Relaxed structures from a DFT study of CO adsorbed on β-Si3N4(0001) with 6.0 NH2 and 6.0 NH per nm²

They can include metastable forms and reference structures, such as a clean host or a free molecule. Learned potentials proposed many of the starting structures, and made any amorphous part.

A slab (CH45N69OSi45), relaxed in r2SCAN+rVV10 with the first 60 atoms held:
161
Lattice="13.1581 0 0 -6.5791 11.3953 0 0 0 26" pbc="T T F"
H 10.907 0.976 5
H 6.859 1.361 5
H 1.971 1.461 5
H 4.328 4.775 5
H 0.28 5.159 5
H 8.55 5.26 5
H -2.251 8.573 5
H 6.859 8.957 5
H 1.971 9.058 5
H 4.546 1.866 5.36
H -0.657 2.727 5.36
H 9.268 3.005 5.359
H -2.033 5.664 5.36
H 5.922 6.525 5.36
H 2.689 6.803 5.359
H 4.546 9.463 5.36
H -0.657 10.323 5.36
H -3.89 10.602 5.359
N 8.772 0 6.197
Si 10.487 0.212 6.197
Si 7.731 1.379 6.197
Si 1.52 2.207 6.197
N -0.203 2.392 6.197
N 4.609 2.426 6.197
N 8.752 2.779 6.197
N 2.193 3.798 6.197
Si 3.908 4.011 6.197
Si 1.152 5.177 6.197
Si 8.099 6.006 6.197
N -1.97 6.225 6.197
N 6.376 6.191 6.197
N 2.173 6.577 6.197
N -4.386 7.597 6.197
Si -2.672 7.809 6.197
Si 7.731 8.975 6.197
Si 1.52 9.804 6.197
N -0.203 9.989 6.197
N 4.609 10.023 6.197
N -4.406 10.375 6.197
N 4.386 0 7.649
N 10.985 1.02 7.649
N 1.97 1.372 7.649
N 6.782 1.406 7.649
Si 5.059 1.591 7.649
Si -1.152 2.42 7.649
Si 9.251 3.586 7.649
N -2.193 3.799 7.649
N 4.406 4.818 7.649
N 0.203 5.205 7.649
N 8.549 5.171 7.649
Si -1.52 5.389 7.649
Si 5.427 6.218 7.649
Si 2.672 7.384 7.649
N 4.386 7.597 7.649
N -2.173 8.617 7.649
N 1.97 8.969 7.649
N 6.782 9.003 7.649
Si 5.059 9.188 7.649
Si -1.152 10.017 7.649
Si -3.908 11.183 7.649
N 8.772 0 9.131
Si 10.493 0.2 9.102
Si 7.738 1.39 9.101
Si 1.506 2.208 9.102
N -0.219 2.391 9.095
N 4.617 2.413 9.095
N 8.76 2.792 9.094
N 2.193 3.798 9.131
Si 3.914 3.999 9.102
Si 1.159 5.189 9.102
Si 8.085 6.006 9.102
N -1.962 6.212 9.095
N 6.36 6.19 9.095
N 2.181 6.591 9.095
N -4.386 7.597 9.131
Si -2.665 7.797 9.101
Si 7.738 8.987 9.102
Si 1.506 9.805 9.102
N -0.219 9.989 9.096
N 4.617 10.01 9.095
N -4.399 10.389 9.095
N 10.99 1.002 10.557
N 1.951 1.376 10.556
N 6.795 1.42 10.556
Si 5.075 1.587 10.557
Si -1.163 2.407 10.557
Si 9.247 3.602 10.555
N -2.192 3.798 10.648
N 4.411 4.801 10.557
N 0.216 5.218 10.556
N 8.531 5.174 10.556
Si -1.503 5.385 10.556
Si 5.416 6.207 10.557
Si 2.667 7.4 10.557
N 4.386 7.597 10.649
N -2.169 8.6 10.556
N 1.952 8.973 10.557
N 6.795 9.017 10.557
Si 5.074 9.184 10.557
Si -1.164 10.006 10.557
Si -3.913 11.199 10.557
N 4.386 0.001 10.65
N -0.158 2.419 11.939
N 4.564 2.453 11.939
N 8.756 2.724 11.937
N -2.017 6.249 11.937
N 6.421 6.218 11.938
N 2.174 6.523 11.938
N -0.158 10.017 11.939
N 4.561 10.048 11.939
N -4.404 10.32 11.938
Si 10.476 0.226 12.02
Si 7.725 1.363 12.016
Si 1.537 2.208 12.02
Si 3.898 4.025 12.02
Si 1.145 5.16 12.02
Si 8.116 6.006 12.019
Si -2.683 7.822 12.016
Si 7.723 8.959 12.02
Si 1.536 9.805 12.021
N 8.771 0 12.183
N 2.193 3.798 12.183
N -4.386 7.596 12.183
H 4.143 1.82 12.619
H 9.513 2.677 12.618
H -0.497 3.096 12.621
H -2.434 5.617 12.62
H 2.93 6.479 12.621
H 6.082 6.895 12.621
H 4.144 9.416 12.622
H -3.65 10.279 12.622
H -0.501 10.683 12.629
N 10.915 1.128 13.428
N 6.728 1.307 13.43
N 2.103 1.376 13.423
N 4.337 4.927 13.428
N 0.143 5.09 13.427
N 8.678 5.175 13.427
N -2.236 8.716 13.431
N 6.723 8.889 13.428
N 2.095 8.974 13.43
H 1.795 0.426 13.568
H 11.896 1.333 13.561
H 6.072 2.066 13.557
H 8.369 4.222 13.558
H 5.316 5.134 13.563
H -0.523 5.837 13.562
H 1.781 8.021 13.553
H -1.251 8.897 13.565
H 6.053 9.634 13.561
H 10.487 0.8 14.282
H 7.242 1.117 14.28
H 2.082 1.91 14.279
H 3.903 4.609 14.283
H 0.637 4.874 14.281
H 8.61 5.708 14.282
H -2.655 8.361 14.28
H 7.217 8.678 14.283
H 1.995 9.504 14.285
C -1.429 10.95 15.506
O 4.252 0.219 15.659

A slab (CH45N69OSi45), relaxed in r2SCAN+rVV10 with the first 60 atoms held:
161
Lattice="13.1581 0 0 -6.5791 11.3953 0 0 0 26" pbc="T T F"
H 10.907 0.976 5
H 6.859 1.361 5
H 1.971 1.461 5
H 4.328 4.775 5
H 0.28 5.159 5
H 8.55 5.26 5
H -2.251 8.573 5
H 6.859 8.957 5
H 1.971 9.058 5
H 4.546 1.866 5.36
H -0.657 2.727 5.36
H 9.268 3.005 5.359
H -2.033 5.664 5.36
H 5.922 6.525 5.36
H 2.689 6.803 5.359
H 4.546 9.463 5.36
H -0.657 10.323 5.36
H -3.89 10.602 5.359
N 8.772 0 6.197
Si 10.487 0.212 6.197
Si 7.731 1.379 6.197
Si 1.52 2.207 6.197
N -0.203 2.392 6.197
N 4.609 2.426 6.197
N 8.752 2.779 6.197
N 2.193 3.798 6.197
Si 3.908 4.011 6.197
Si 1.152 5.177 6.197
Si 8.099 6.006 6.197
N -1.97 6.225 6.197
N 6.376 6.191 6.197
N 2.173 6.577 6.197
N -4.386 7.597 6.197
Si -2.672 7.809 6.197
Si 7.731 8.975 6.197
Si 1.52 9.804 6.197
N -0.203 9.989 6.197
N 4.609 10.023 6.197
N -4.406 10.375 6.197
N 4.386 0 7.649
N 10.985 1.02 7.649
N 1.97 1.372 7.649
N 6.782 1.406 7.649
Si 5.059 1.591 7.649
Si -1.152 2.42 7.649
Si 9.251 3.586 7.649
N -2.193 3.799 7.649
N 4.406 4.818 7.649
N 0.203 5.205 7.649
N 8.549 5.171 7.649
Si -1.52 5.389 7.649
Si 5.427 6.218 7.649
Si 2.672 7.384 7.649
N 4.386 7.597 7.649
N -2.173 8.617 7.649
N 1.97 8.969 7.649
N 6.782 9.003 7.649
Si 5.059 9.188 7.649
Si -1.152 10.017 7.649
Si -3.908 11.183 7.649
N 8.772 0 9.131
Si 10.493 0.2 9.102
Si 7.738 1.39 9.102
Si 1.506 2.208 9.102
N -0.219 2.392 9.095
N 4.617 2.413 9.095
N 8.759 2.792 9.095
N 2.193 3.798 9.131
Si 3.914 3.999 9.102
Si 1.159 5.189 9.102
Si 8.085 6.006 9.102
N -1.962 6.212 9.095
N 6.36 6.19 9.095
N 2.181 6.591 9.095
N -4.386 7.597 9.131
Si -2.665 7.797 9.102
Si 7.738 8.987 9.102
Si 1.506 9.805 9.102
N -0.219 9.989 9.095
N 4.618 10.01 9.095
N -4.399 10.389 9.095
N 10.99 1.002 10.557
N 1.951 1.376 10.556
N 6.794 1.419 10.557
Si 5.075 1.587 10.557
Si -1.164 2.408 10.556
Si 9.246 3.601 10.556
N -2.194 3.798 10.648
N 4.41 4.801 10.556
N 0.216 5.219 10.556
N 8.531 5.174 10.556
Si -1.504 5.385 10.556
Si 5.416 6.207 10.556
Si 2.667 7.401 10.557
N 4.386 7.597 10.649
N -2.168 8.6 10.556
N 1.952 8.973 10.557
N 6.795 9.017 10.557
Si 5.076 9.184 10.557
Si -1.163 10.005 10.557
Si -3.913 11.199 10.557
N 4.385 0 10.65
N -0.158 2.421 11.938
N 4.561 2.453 11.938
N 8.752 2.725 11.939
N -2.018 6.249 11.938
N 6.422 6.216 11.938
N 2.174 6.525 11.939
N -0.158 10.016 11.939
N 4.563 10.05 11.939
N -4.405 10.32 11.94
Si 10.477 0.227 12.02
Si 7.723 1.363 12.019
Si 1.537 2.212 12.018
Si 3.897 4.026 12.019
Si 1.144 5.162 12.019
Si 8.116 6.006 12.019
Si -2.682 7.822 12.017
Si 7.723 8.957 12.02
Si 1.537 9.806 12.02
N 8.772 0 12.184
N 2.193 3.8 12.183
N -4.386 7.595 12.181
H 4.143 1.82 12.62
H 9.509 2.682 12.621
H -0.497 3.099 12.619
H -2.436 5.616 12.619
H 2.931 6.479 12.621
H 6.081 6.893 12.62
H 4.147 9.417 12.621
H -3.646 10.273 12.62
H -0.497 10.694 12.621
N 10.916 1.13 13.427
N 6.721 1.292 13.427
N 2.098 1.375 13.421
N 4.337 4.928 13.428
N 0.143 5.091 13.427
N 8.678 5.177 13.428
N -2.239 8.717 13.432
N 6.724 8.882 13.428
N 2.098 8.974 13.428
H 1.784 0.423 13.541
H 11.896 1.336 13.561
H 6.054 2.038 13.559
H 8.365 4.228 13.568
H 5.317 5.131 13.562
H -0.526 5.836 13.561
H 1.787 8.023 13.561
H -1.256 8.917 13.554
H 6.055 9.621 13.581
H 10.485 0.808 14.282
H 7.218 1.084 14.282
H 2.035 1.897 14.284
H 3.905 4.603 14.282
H 0.637 4.878 14.282
H 8.622 5.717 14.281
H -2.65 8.353 14.281
H 7.204 8.62 14.277
H 2.032 9.509 14.282
C -4.176 9.825 15.893
O -4.101 10.935 16.064

A slab (CH45N69OSi45), relaxed in r2SCAN+rVV10 with the first 60 atoms held:
161
Lattice="13.1581 0 0 -6.5791 11.3953 0 0 0 26" pbc="T T F"
H 10.907 0.976 5
H 6.859 1.361 5
H 1.971 1.461 5
H 4.328 4.775 5
H 0.28 5.159 5
H 8.55 5.26 5
H -2.251 8.573 5
H 6.859 8.957 5
H 1.971 9.058 5
H 4.546 1.866 5.36
H -0.657 2.727 5.36
H 9.268 3.005 5.359
H -2.033 5.664 5.36
H 5.922 6.525 5.36
H 2.689 6.803 5.359
H 4.546 9.463 5.36
H -0.657 10.323 5.36
H -3.89 10.602 5.359
N 8.772 0 6.197
Si 10.487 0.212 6.197
Si 7.731 1.379 6.197
Si 1.52 2.207 6.197
N -0.203 2.392 6.197
N 4.609 2.426 6.197
N 8.752 2.779 6.197
N 2.193 3.798 6.197
Si 3.908 4.011 6.197
Si 1.152 5.177 6.197
Si 8.099 6.006 6.197
N -1.97 6.225 6.197
N 6.376 6.191 6.197
N 2.173 6.577 6.197
N -4.386 7.597 6.197
Si -2.672 7.809 6.197
Si 7.731 8.975 6.197
Si 1.52 9.804 6.197
N -0.203 9.989 6.197
N 4.609 10.023 6.197
N -4.406 10.375 6.197
N 4.386 0 7.649
N 10.985 1.02 7.649
N 1.97 1.372 7.649
N 6.782 1.406 7.649
Si 5.059 1.591 7.649
Si -1.152 2.42 7.649
Si 9.251 3.586 7.649
N -2.193 3.799 7.649
N 4.406 4.818 7.649
N 0.203 5.205 7.649
N 8.549 5.171 7.649
Si -1.52 5.389 7.649
Si 5.427 6.218 7.649
Si 2.672 7.384 7.649
N 4.386 7.597 7.649
N -2.173 8.617 7.649
N 1.97 8.969 7.649
N 6.782 9.003 7.649
Si 5.059 9.188 7.649
Si -1.152 10.017 7.649
Si -3.908 11.183 7.649
N 8.772 0 9.132
Si 10.493 0.2 9.102
Si 7.738 1.39 9.101
Si 1.506 2.208 9.101
N -0.219 2.392 9.095
N 4.617 2.413 9.095
N 8.76 2.792 9.095
N 2.193 3.799 9.131
Si 3.914 3.999 9.103
Si 1.159 5.189 9.102
Si 8.085 6.007 9.102
N -1.962 6.212 9.095
N 6.36 6.19 9.095
N 2.181 6.591 9.095
N -4.386 7.597 9.131
Si -2.665 7.797 9.102
Si 7.738 8.987 9.102
Si 1.506 9.805 9.102
N -0.219 9.989 9.095
N 4.617 10.01 9.095
N -4.399 10.389 9.095
N 4.385 -0.001 10.65
N 10.991 1.003 10.556
N 1.952 1.376 10.556
N 6.795 1.42 10.556
Si 5.074 1.586 10.556
Si -1.164 2.409 10.555
Si 9.247 3.603 10.555
N -2.193 3.8 10.648
N 4.411 4.8 10.558
N 0.216 5.218 10.557
N 8.531 5.175 10.556
Si -1.504 5.387 10.556
Si 5.416 6.206 10.557
Si 2.667 7.4 10.557
N 4.386 7.597 10.649
N -2.168 8.599 10.556
N 1.952 8.973 10.557
N 6.795 9.016 10.556
Si 5.075 9.184 10.557
Si -1.164 10.004 10.557
Si -3.913 11.198 10.557
N -0.159 2.422 11.938
N 4.561 2.45 11.939
N 8.756 2.725 11.937
N 6.422 6.218 11.939
N -2.016 6.252 11.938
N 2.175 6.523 11.939
N -0.157 10.019 11.938
N 4.562 10.049 11.938
N -4.407 10.324 11.939
Si 10.477 0.227 12.019
Si 7.727 1.363 12.016
Si 1.535 2.21 12.016
Si 3.897 4.025 12.021
Si 1.145 5.162 12.02
Si 8.117 6.008 12.02
Si -2.681 7.824 12.021
Si 7.723 8.96 12.019
Si 1.537 9.806 12.02
N 8.773 0 12.184
N 2.193 3.798 12.184
N -4.386 7.598 12.183
H 4.143 1.818 12.62
H 9.512 2.68 12.619
H -0.497 3.103 12.618
H -2.43 5.619 12.622
H 2.931 6.479 12.622
H 6.082 6.895 12.621
H 4.145 9.416 12.621
H -3.648 10.276 12.619
H -0.501 10.689 12.625
N 10.917 1.129 13.427
N 6.726 1.306 13.429
N 2.087 1.374 13.429
N 4.339 4.923 13.43
N 0.144 5.092 13.428
N 8.679 5.176 13.426
N -2.247 8.73 13.422
N 6.722 8.889 13.427
N 2.098 8.974 13.428
H 6.074 2.069 13.548
H 1.762 0.425 13.552
H 11.897 1.338 13.557
H 8.366 4.225 13.562
H 5.319 5.129 13.558
H -0.522 5.839 13.561
H 1.784 8.024 13.561
H -1.276 8.957 13.576
H 6.054 9.634 13.562
H 10.491 0.802 14.283
H 7.241 1.131 14.281
H 1.987 1.911 14.28
H 3.919 4.586 14.286
H 0.642 4.884 14.282
H 8.623 5.711 14.281
H -2.716 8.475 14.278
H 7.215 8.673 14.282
H 2.03 9.509 14.283
C 4.416 0.451 15.534
O 4.506 1.537 15.826

A slab (CH45N69OSi45), relaxed in r2SCAN+rVV10 with the first 60 atoms held:
161
Lattice="13.1581 0 0 -6.5791 11.3953 0 0 0 26" pbc="T T F"
H 10.907 0.976 5
H 6.859 1.361 5
H 1.971 1.461 5
H 4.328 4.775 5
H 0.28 5.159 5
H 8.55 5.26 5
H -2.251 8.573 5
H 6.859 8.957 5
H 1.971 9.058 5
H 4.546 1.866 5.36
H -0.657 2.727 5.36
H 9.268 3.005 5.359
H -2.033 5.664 5.36
H 5.922 6.525 5.36
H 2.689 6.803 5.359
H 4.546 9.463 5.36
H -0.657 10.323 5.36
H -3.89 10.602 5.359
N 8.772 0 6.197
Si 10.487 0.212 6.197
Si 7.731 1.379 6.197
Si 1.52 2.207 6.197
N -0.203 2.392 6.197
N 4.609 2.426 6.197
N 8.752 2.779 6.197
N 2.193 3.798 6.197
Si 3.908 4.011 6.197
Si 1.152 5.177 6.197
Si 8.099 6.006 6.197
N -1.97 6.225 6.197
N 6.376 6.191 6.197
N 2.173 6.577 6.197
N -4.386 7.597 6.197
Si -2.672 7.809 6.197
Si 7.731 8.975 6.197
Si 1.52 9.804 6.197
N -0.203 9.989 6.197
N 4.609 10.023 6.197
N -4.406 10.375 6.197
N 4.386 0 7.649
N 10.985 1.02 7.649
N 1.97 1.372 7.649
N 6.782 1.406 7.649
Si 5.059 1.591 7.649
Si -1.152 2.42 7.649
Si 9.251 3.586 7.649
N -2.193 3.799 7.649
N 4.406 4.818 7.649
N 0.203 5.205 7.649
N 8.549 5.171 7.649
Si -1.52 5.389 7.649
Si 5.427 6.218 7.649
Si 2.672 7.384 7.649
N 4.386 7.597 7.649
N -2.173 8.617 7.649
N 1.97 8.969 7.649
N 6.782 9.003 7.649
Si 5.059 9.188 7.649
Si -1.152 10.017 7.649
Si -3.908 11.183 7.649
N 8.772 0 9.124
Si 10.491 0.2 9.1
Si 7.74 1.39 9.102
Si 1.507 2.206 9.103
N -0.219 2.392 9.096
N 4.618 2.413 9.095
N 8.759 2.794 9.095
N 2.192 3.797 9.128
Si 3.912 3.997 9.101
Si 1.158 5.186 9.102
Si 8.085 6.008 9.104
N -1.957 6.209 9.1
N 6.358 6.19 9.097
N 2.179 6.59 9.093
N -4.385 7.598 9.127
Si -2.664 7.794 9.103
Si 7.739 8.987 9.102
Si 1.504 9.808 9.099
N -0.221 9.984 9.096
N 4.619 10.013 9.094
N -4.4 10.39 9.095
Si 5.082 1.574 10.548
Si 2.671 7.413 10.54
N 10.98 1.005 10.554
N 1.955 1.378 10.557
N 6.799 1.405 10.553
Si -1.17 2.407 10.551
Si 9.241 3.607 10.556
N 4.403 4.806 10.558
N 0.222 5.213 10.564
N 8.529 5.181 10.558
Si -1.5 5.384 10.564
Si 5.413 6.21 10.557
N 4.386 7.604 10.641
N -2.168 8.589 10.562
N 1.954 8.983 10.555
N 6.796 9.015 10.556
Si 5.08 9.189 10.554
Si -1.167 9.998 10.557
Si -3.915 11.197 10.56
N -2.195 11.387 10.645
N -2.194 3.799 10.652
N -0.151 2.398 11.925
N 4.574 2.441 11.92
N 8.739 2.731 11.928
N 6.397 6.201 11.944
N 2.176 6.534 11.914
N -0.162 10.014 11.942
N 4.565 10.057 11.934
N -4.413 10.32 11.94
Si 10.469 0.231 12.019
Si 7.715 1.372 12.028
Si 1.546 2.203 12.027
Si 3.911 3.998 12.009
Si 1.164 5.167 12.025
Si 8.091 5.995 12.03
N -2.013 6.241 11.955
Si -2.691 7.814 12.023
Si 7.72 8.952 12.023
Si 1.533 9.811 12.019
N 8.767 0.003 12.187
N 2.199 3.797 12.171
N 8.763 7.585 12.179
H -2.45 5.608 12.625
H 4.186 9.42 12.632
H -3.661 10.283 12.627
H -0.509 10.688 12.623
H 4.299 1.818 12.673
H -0.617 2.836 12.708
H 9.421 2.8 12.677
H 2.779 6.736 12.702
H 6.036 6.805 12.68
N 10.938 1.102 13.445
N 6.727 1.335 13.443
N 2.07 1.397 13.449
N 8.642 5.165 13.447
N -2.256 8.722 13.429
N 6.724 8.89 13.433
N 2.07 8.973 13.44
N 0.361 5.298 13.55
H 1.799 0.445 13.634
H 8.127 4.316 13.646
H -0.428 5.933 13.567
H -1.278 8.934 13.566
H 6.08 9.65 13.593
H 11.923 1.106 13.67
H 6.23 2.194 13.663
H 1.614 8.1 13.666
C 4.517 4.618 13.751
H 0.12 4.448 14.04
O 5.58 4.217 14.221
H 10.394 0.856 14.261
H 7.224 1.01 14.262
H 2.202 1.946 14.284
H 2.683 5.41 14.304
H 8.582 5.766 14.26
H -2.688 8.402 14.285
H 7.204 8.624 14.28
H 2.104 9.566 14.259
N 3.675 5.385 14.51
H 3.937 5.506 15.479

A slab (CH45N69OSi45), relaxed in r2SCAN+rVV10 with the first 60 atoms held:
161
Lattice="13.1581 0 0 -6.5791 11.3953 0 0 0 26" pbc="T T F"
H 10.907 0.976 5
H 6.859 1.361 5
H 1.971 1.461 5
H 4.328 4.775 5
H 0.28 5.159 5
H 8.55 5.26 5
H -2.251 8.573 5
H 6.859 8.957 5
H 1.971 9.058 5
H 4.546 1.866 5.36
H -0.657 2.727 5.36
H 9.268 3.005 5.359
H -2.033 5.664 5.36
H 5.922 6.525 5.36
H 2.689 6.803 5.359
H 4.546 9.463 5.36
H -0.657 10.323 5.36
H -3.89 10.602 5.359
N 8.772 0 6.197
Si 10.487 0.212 6.197
Si 7.731 1.379 6.197
Si 1.52 2.207 6.197
N -0.203 2.392 6.197
N 4.609 2.426 6.197
N 8.752 2.779 6.197
N 2.193 3.798 6.197
Si 3.908 4.011 6.197
Si 1.152 5.177 6.197
Si 8.099 6.006 6.197
N -1.97 6.225 6.197
N 6.376 6.191 6.197
N 2.173 6.577 6.197
N -4.386 7.597 6.197
Si -2.672 7.809 6.197
Si 7.731 8.975 6.197
Si 1.52 9.804 6.197
N -0.203 9.989 6.197
N 4.609 10.023 6.197
N -4.406 10.375 6.197
N 4.386 0 7.649
N 10.985 1.02 7.649
N 1.97 1.372 7.649
N 6.782 1.406 7.649
Si 5.059 1.591 7.649
Si -1.152 2.42 7.649
Si 9.251 3.586 7.649
N -2.193 3.799 7.649
N 4.406 4.818 7.649
N 0.203 5.205 7.649
N 8.549 5.171 7.649
Si -1.52 5.389 7.649
Si 5.427 6.218 7.649
Si 2.672 7.384 7.649
N 4.386 7.597 7.649
N -2.173 8.617 7.649
N 1.97 8.969 7.649
N 6.782 9.003 7.649
Si 5.059 9.188 7.649
Si -1.152 10.017 7.649
Si -3.908 11.183 7.649
N 8.774 0.002 9.128
Si 10.494 0.199 9.103
Si 7.74 1.391 9.101
Si 1.507 2.21 9.103
N -0.22 2.387 9.098
N 4.617 2.418 9.094
N 8.759 2.794 9.096
N 2.193 3.799 9.128
Si 3.913 4.003 9.102
Si 1.158 5.188 9.104
Si 8.083 6.004 9.103
N -1.96 6.216 9.094
N 6.358 6.186 9.095
N 2.18 6.59 9.094
N 8.769 7.594 9.123
Si -2.672 7.798 9.096
Si 7.733 8.981 9.102
Si 1.509 9.807 9.101
N -0.216 9.991 9.093
N 4.62 10.01 9.097
N -4.399 10.387 9.1
N -2.193 8.626 10.541
Si -1.164 10.013 10.548
N 4.39 0.012 10.642
N 10.988 0.999 10.561
N 1.959 1.389 10.567
N 6.795 1.415 10.554
Si 5.079 1.594 10.55
Si -1.171 2.408 10.557
Si 9.242 3.606 10.561
N 4.409 4.803 10.558
N 0.217 5.207 10.555
N 8.532 5.179 10.557
Si -1.503 5.387 10.554
Si 5.42 6.207 10.561
Si 2.665 7.401 10.555
N 1.957 8.977 10.552
N 6.791 8.987 10.555
Si 5.075 9.178 10.558
Si -3.907 11.205 10.551
N 10.963 3.799 10.65
N 4.384 7.593 10.652
N -0.169 2.418 11.949
N 4.563 2.466 11.931
N 8.741 2.725 11.938
N 6.433 6.213 11.939
N -2.005 6.272 11.915
N 2.159 6.535 11.933
N -0.171 9.985 11.933
N 4.56 10.045 11.942
N -4.417 10.336 11.931
Si 10.464 0.22 12.02
Si 7.72 1.356 12.018
Si 1.525 2.235 12.014
Si 3.893 4.04 12.024
Si 1.129 5.179 12.033
Si 8.133 6.014 12.026
Si -2.669 7.833 12.005
Si 7.723 8.964 12.023
Si 1.524 9.789 12.022
N 2.19 3.811 12.184
N -4.377 7.613 12.171
N 2.181 11.383 12.18
H 9.486 2.697 12.633
H -0.504 3.118 12.613
H 6.081 6.867 12.637
H 4.139 9.408 12.619
H 4.311 1.828 12.676
H -2.284 5.663 12.678
H 2.876 6.555 12.653
H -0.536 10.572 12.676
H -4.389 10.936 12.748
N 10.89 1.127 13.428
N 6.722 1.308 13.439
N 4.341 4.915 13.437
N 0.138 5.117 13.44
N 8.691 5.202 13.434
N 6.752 8.935 13.442
N 2.075 8.969 13.441
N 1.979 1.366 13.473
H 11.854 1.392 13.556
H 6.172 2.137 13.622
H 8.383 4.264 13.632
H 5.314 5.123 13.606
H 1.635 8.077 13.629
H 6.039 9.637 13.566
H -2.76 10.411 13.57
H -0.42 5.934 13.679
C -1.997 8.507 13.692
H 1.226 0.833 13.891
H 2.356 1.977 14.187
N -2.345 9.725 14.18
H 10.464 0.815 14.289
H 7.239 1.043 14.267
H 3.834 4.712 14.284
H 0.625 4.781 14.26
H 8.81 5.76 14.266
H 7.239 8.716 14.299
H 2.019 9.551 14.267
O -1.341 7.723 14.385
H -1.92 10.03 15.044
